Relaxed point defects in AgCaAsO4 (Pnma)

Each is one defect in a periodic cell, named by the atoms that it adds and removes. Nearby atoms may have rearranged, and its site needn't be the most stable one. Unless it was free, the lattice is the bulk crystal's, which may come from another functional.

One O vacancy (Ag16As16Ca16O63), relaxed in r2SCAN:
111
Lattice="0 -6.6303 -10.7236 0 0 -21.4472 11.6332 13.2605 10.7236" pbc="T T T"
As 1.144 -4.973 -29.595
Ag 0.026 -6.432 -26.998
Ag 0.026 -3.513 -26.998
O 1.978 -3.653 -25.245
As 1.188 -4.973 -24.505
Ca 2.527 -1.66 -24.122
Ag 5.627 0.142 -24.092
O 0.395 -1.626 -23.267
O 1.306 -4.973 -22.831
O 7.14 1.658 -22.797
O 3.796 -0.321 -22.474
Ag 0.067 -3.237 -21.429
Ag 0.15 -0.053 -21.377
Ca 3.219 1.658 -21.307
As 7.013 1.658 -21.118
O 5.421 1.658 -20.555
O 7.823 2.977 -20.401
O 1.991 -3.65 -19.826
O 1.946 0.349 -19.735
As 1.198 -4.973 -19.1
Ca 2.52 -1.639 -18.76
Ag 5.947 3.442 -18.804
O 0.374 -1.634 -17.862
O 9.623 6.311 -17.707
O 1.324 -4.973 -17.422
O 7.151 1.658 -17.435
O 3.767 -0.317 -17.101
O 3.767 3.632 -17.101
O 6.198 4.93 -16.922
As 4.586 4.953 -16.402
Ca 8.361 4.992 -16.081
Ca 3.407 1.658 -15.979
As 7.067 1.658 -15.757
O 5.484 1.658 -15.16
O 7.874 2.977 -15.04
O 7.806 6.968 -15.03
O 4.472 4.967 -14.722
O 2.034 -3.652 -14.467
O 1.978 0.338 -14.521
O 11.221 8.288 -14.355
As 1.257 -4.973 -13.722
Ca 2.527 -1.656 -13.398
Ag 6.037 3.505 -13.438
Ca 9.082 8.288 -13.416
O 0.395 -1.69 -12.543
O 9.663 6.314 -12.354
O 9.663 10.261 -12.354
O 7.141 1.658 -12.107
O 1.381 -4.973 -12.05
O 3.773 -0.351 -11.772
O 3.773 3.666 -11.772
O 6.192 4.984 -11.569
As 4.581 4.97 -11.041
Ca 8.361 4.974 -10.753
Ag 0.15 -3.262 -10.653
Ag 0.067 -0.078 -10.706
Ca 3.26 1.658 -10.744
As 7.008 1.658 -10.43
O 5.4 1.658 -9.898
O 7.796 2.98 -9.698
O 7.823 6.968 -9.678
O 4.466 4.963 -9.361
O 10.28 11.596 -9.381
O 1.991 0.335 -9.103
O 1.946 -3.664 -9.012
O 11.229 8.288 -8.914
Ag 5.947 6.504 -8.081
Ca 9.095 8.288 -8.059
Ca 2.52 -1.677 -8.036
Ag 5.778 0.038 -8.037
Ag 5.778 3.277 -8.037
As 10.408 11.609 -7.706
O 0.374 -1.681 -7.138
O 9.611 6.287 -6.981
O 9.611 10.289 -6.981
O 7.163 1.658 -6.728
O 3.817 -0.353 -6.424
O 3.817 3.668 -6.424
O 6.198 5.016 -6.199
As 4.586 4.992 -5.678
Ca 3.263 1.658 -5.379
Ca 8.361 4.953 -5.358
Ag 11.555 6.682 -5.348
Ag 11.555 9.893 -5.348
As 7.032 1.658 -5.048
O 5.41 1.658 -4.548
O 7.806 2.977 -4.307
O 7.874 6.968 -4.316
O 10.334 11.653 -4.054
O 4.472 4.978 -3.998
O 2.034 0.337 -3.744
O 11.272 8.288 -3.515
Ag 6.037 6.441 -2.714
Ca 9.128 8.288 -2.67
Ag 5.627 3.173 -2.645
As 10.425 11.614 -2.374
O 9.594 6.266 -1.667
O 9.594 10.31 -1.667
O 3.796 3.636 -1.027
O 6.192 4.961 -0.845
As 4.581 4.975 -0.318
Ca 8.361 4.972 -0.029
O 7.796 6.965 1.025
O 10.28 11.61 1.343
O 4.466 4.982 1.363
O 11.234 8.288 1.772
Ca 9.102 8.288 2.602
As 10.408 11.597 3.017
O 9.623 10.265 3.74
O 10.334 11.553 6.669
As 10.425 11.592 8.35
